Relaxed structures: P63/mmc Hf(0001) on C2/m TaAs2(20-1)

16 cells of Hf(0001) on 6 of TaAs2(20-1), with [10-10] along [1-52]; the film is strained by +1.2% and −2.1% in the plane and +0.1% along its normal. The learned potential PET-MAD placed the film on the substrate, for up to three pairs of terminations. DFT then relaxed up to 6 Å on each side of the interface, with the rest of the substrate held and the rest of the film rigid, and the same atoms of each slab alone.

The interface (As72Hf80Ta36), relaxed in r2SCAN+rVV10:
188
Lattice="-8.5153 6.8015 0 -11.9214 -6.8015 0 0 0 38.4" pbc="T T F"
As -18.733 -0.664 7.163
As -15.327 -0.664 7.163
As -11.921 -0.664 7.163
As -8.514 -0.664 7.163
As -5.108 -0.664 7.163
As -1.702 -0.664 7.163
As -11.92 -4.424 7.367
As -8.514 -4.424 7.367
As -13.623 2.377 7.367
As -10.217 2.377 7.367
As -6.811 2.377 7.367
As -3.405 2.377 7.367
Ta -17.033 -2.541 8.049
Ta -13.627 -2.541 8.049
Ta -10.221 -2.541 8.049
Ta -6.815 -2.541 8.049
Ta -11.924 4.26 8.049
Ta -8.518 4.26 8.049
Ta -11.922 -6.531 9.082
Ta -17.031 0.27 9.082
Ta -13.625 0.27 9.082
Ta -10.219 0.27 9.082
Ta -6.813 0.27 9.082
Ta -3.407 0.27 9.082
As -13.627 -4.592 9.685
As -10.22 -4.592 9.685
As -15.33 2.209 9.685
As -11.923 2.209 9.685
As -8.517 2.209 9.685
As -5.111 2.209 9.685
As -15.327 -1.692 9.946
As -11.921 -1.692 9.946
As -8.514 -1.692 9.946
As -5.108 -1.692 9.946
As -10.217 5.11 9.946
As -6.811 5.11 9.946
As -11.921 -6.798 11.808
As -17.031 0.003 11.808
As -13.624 0.003 11.808
As -10.218 0.003 11.808
As -6.812 0.003 11.808
As -3.406 0.003 11.808
As -13.624 -3.907 12.028
As -10.218 -3.907 12.028
As -15.328 2.894 12.028
As -11.921 2.894 12.028
As -8.515 2.894 12.028
As -5.109 2.894 12.028
Ta -15.328 -1.956 12.628
Ta -11.921 -1.956 12.628
Ta -8.515 -1.956 12.628
Ta -5.109 -1.956 12.628
Ta -10.218 4.845 12.628
Ta -6.812 4.845 12.628
Ta -18.734 0.843 13.731
Ta -15.328 0.843 13.731
Ta -11.921 0.843 13.731
Ta -8.515 0.843 13.731
Ta -5.109 0.843 13.731
Ta -1.703 0.843 13.731
As -15.328 -4.008 14.331
As -11.921 -4.008 14.331
As -8.515 -4.008 14.331
As -13.624 2.794 14.331
As -10.218 2.794 14.331
As -6.812 2.794 14.331
As -8.514 5.695 14.546
As -17.029 -1.107 14.55
As -13.623 -1.103 14.56
As -10.218 -1.102 14.562
As -6.813 -1.104 14.556
As -3.408 -1.105 14.55
As -18.729 0.536 16.444
As -15.335 0.548 16.437
As -5.105 0.547 16.42
As -1.697 0.534 16.438
As -11.924 0.587 16.423
As -8.505 0.574 16.413
As -10.241 3.479 16.641
As -6.794 3.468 16.633
As -11.9 -3.352 16.692
As -8.553 -3.352 16.7
As -15.283 -3.349 16.66
As -13.676 3.458 16.673
Ta -8.514 5.375 17.242
Ta -17.006 -1.425 17.251
Ta -13.584 -1.398 17.274
Ta -10.213 -1.363 17.287
Ta -6.836 -1.39 17.279
Ta -3.441 -1.416 17.258
Ta -13.647 1.43 18.345
Ta -10.182 1.488 18.312
Ta -6.777 1.458 18.326
Ta -11.927 -5.436 18.389
Ta -17.067 1.391 18.412
Ta -3.394 1.391 18.351
As -13.584 -3.546 19.136
As -18.718 -0.636 19.14
As -15.262 -0.585 19.138
As -8.486 -0.409 19.149
As -8.442 3.319 19.139
As -5.026 3.266 19.128
As -10.264 -3.46 19.152
As -6.922 -3.465 19.169
As -1.745 -0.625 19.158
As -5.139 -0.525 19.156
As -11.848 -0.382 19.158
As -11.998 3.327 19.173
Hf -6.929 -1.404 21.178
Hf -10.135 -1.066 21.192
Hf -5.114 1.257 21.214
Hf -8.277 1.515 21.227
Hf -15.202 -3.073 21.285
Hf -3.82 -1.75 21.269
Hf -1.981 0.904 21.288
Hf -11.333 1.846 21.28
Hf -14.265 2.404 21.347
Hf -6.418 4.132 21.274
Hf -9.379 4.57 21.333
Hf -8.817 -3.97 21.376
Hf -12.004 -3.55 21.358
Hf -13.319 -0.571 21.352
Hf -16.351 -0.064 21.448
Hf -19.334 0.435 21.416
Hf -5.605 -2.547 23.715
Hf -8.665 -2.098 23.703
Hf -11.762 -1.7 23.739
Hf -3.702 0.013 23.705
Hf -6.769 0.401 23.68
Hf -9.872 0.775 23.73
Hf -11.067 3.757 23.731
Hf -10.59 -4.661 23.82
Hf -13.713 -4.243 23.782
Hf -14.884 -1.321 23.803
Hf -18.01 -0.921 23.806
Hf -12.962 1.217 23.809
Hf -16.021 1.689 23.838
Hf -4.895 2.956 23.753
Hf -7.98 3.336 23.76
Hf -9.173 6.366 23.754
Hf -8.938 -3.941 26.297
Hf -12.024 -3.516 26.297
Hf -15.111 -3.091 26.297
Hf -3.935 -1.816 26.297
Hf -7.022 -1.391 26.297
Hf -10.108 -0.965 26.297
Hf -13.195 -0.54 26.297
Hf -16.282 -0.115 26.297
Hf -19.369 0.31 26.297
Hf -2.019 0.735 26.297
Hf -5.106 1.16 26.297
Hf -8.192 1.585 26.297
Hf -11.279 2.01 26.297
Hf -14.366 2.435 26.297
Hf -6.277 4.136 26.297
Hf -9.363 4.561 26.297
Hf -10.616 -4.711 28.862
Hf -13.703 -4.286 28.862
Hf -5.613 -2.586 28.862
Hf -8.7 -2.16 28.862
Hf -11.787 -1.735 28.862
Hf -14.873 -1.31 28.862
Hf -17.96 -0.885 28.862
Hf -3.697 -0.035 28.862
Hf -6.784 0.39 28.862
Hf -9.871 0.815 28.862
Hf -12.957 1.24 28.862
Hf -16.044 1.665 28.862
Hf -4.868 2.941 28.862
Hf -7.955 3.366 28.862
Hf -11.042 3.791 28.862
Hf -9.126 6.341 28.862
Hf -8.936 -3.966 31.286
Hf -12.023 -3.541 31.286
Hf -15.11 -3.115 31.286
Hf -3.933 -1.84 31.286
Hf -7.02 -1.415 31.286
Hf -10.107 -0.99 31.286
Hf -13.194 -0.565 31.286
Hf -16.28 -0.14 31.286
Hf -19.367 0.285 31.286
Hf -2.017 0.71 31.286
Hf -5.104 1.135 31.286
Hf -8.191 1.561 31.286
Hf -11.278 1.986 31.286
Hf -14.365 2.411 31.286
Hf -6.275 4.111 31.286
Hf -9.362 4.536 31.286

The strained slab of P63/mmc Hf(0001) alone (Hf80), relaxed in r2SCAN+rVV10:
80
Lattice="-8.5153 6.8015 0 -11.9214 -6.8015 0 0 0 23.04" pbc="T T F"
Hf -8.97 -3.952 6.579
Hf -12.057 -3.528 6.578
Hf -15.144 -3.102 6.579
Hf -3.967 -1.827 6.579
Hf -7.055 -1.402 6.579
Hf -10.14 -0.977 6.579
Hf -13.228 -0.551 6.579
Hf -16.314 -0.126 6.578
Hf -19.402 0.3 6.579
Hf -2.051 0.724 6.579
Hf -5.138 1.15 6.578
Hf -8.225 1.574 6.579
Hf -11.312 2 6.579
Hf -14.399 2.423 6.578
Hf -6.309 4.124 6.579
Hf -9.396 4.549 6.578
Hf -10.645 -4.707 8.949
Hf -13.731 -4.282 8.948
Hf -5.642 -2.582 8.948
Hf -8.729 -2.156 8.949
Hf -11.815 -1.731 8.948
Hf -14.902 -1.306 8.948
Hf -17.989 -0.881 8.948
Hf -3.726 -0.03 8.948
Hf -6.812 0.395 8.948
Hf -9.899 0.819 8.948
Hf -12.986 1.245 8.948
Hf -16.073 1.67 8.948
Hf -4.897 2.945 8.949
Hf -7.984 3.37 8.948
Hf -11.07 3.796 8.949
Hf -9.154 6.345 8.948
Hf -8.958 -3.929 11.519
Hf -12.045 -3.504 11.519
Hf -15.132 -3.079 11.519
Hf -3.956 -1.803 11.519
Hf -7.042 -1.378 11.519
Hf -10.129 -0.953 11.519
Hf -13.216 -0.528 11.519
Hf -16.303 -0.103 11.519
Hf -19.39 0.322 11.519
Hf -2.04 0.747 11.519
Hf -5.126 1.172 11.519
Hf -8.213 1.597 11.519
Hf -11.3 2.023 11.519
Hf -14.387 2.448 11.519
Hf -6.297 4.148 11.519
Hf -9.384 4.573 11.519
Hf -10.636 -4.699 14.084
Hf -13.723 -4.274 14.084
Hf -5.634 -2.573 14.084
Hf -8.721 -2.148 14.084
Hf -11.807 -1.723 14.084
Hf -14.894 -1.298 14.084
Hf -17.981 -0.873 14.084
Hf -3.718 -0.023 14.084
Hf -6.805 0.402 14.084
Hf -9.891 0.827 14.084
Hf -12.978 1.253 14.084
Hf -16.065 1.678 14.084
Hf -4.889 2.953 14.084
Hf -7.976 3.378 14.084
Hf -11.062 3.803 14.084
Hf -9.146 6.354 14.084
Hf -8.957 -3.953 16.508
Hf -12.044 -3.528 16.508
Hf -15.13 -3.103 16.508
Hf -3.954 -1.828 16.508
Hf -7.041 -1.403 16.508
Hf -10.128 -0.978 16.508
Hf -13.214 -0.553 16.508
Hf -16.301 -0.128 16.508
Hf -19.388 0.298 16.508
Hf -2.038 0.723 16.508
Hf -5.125 1.148 16.508
Hf -8.212 1.573 16.508
Hf -11.299 1.998 16.508
Hf -14.385 2.423 16.508
Hf -6.296 4.123 16.508
Hf -9.383 4.548 16.508
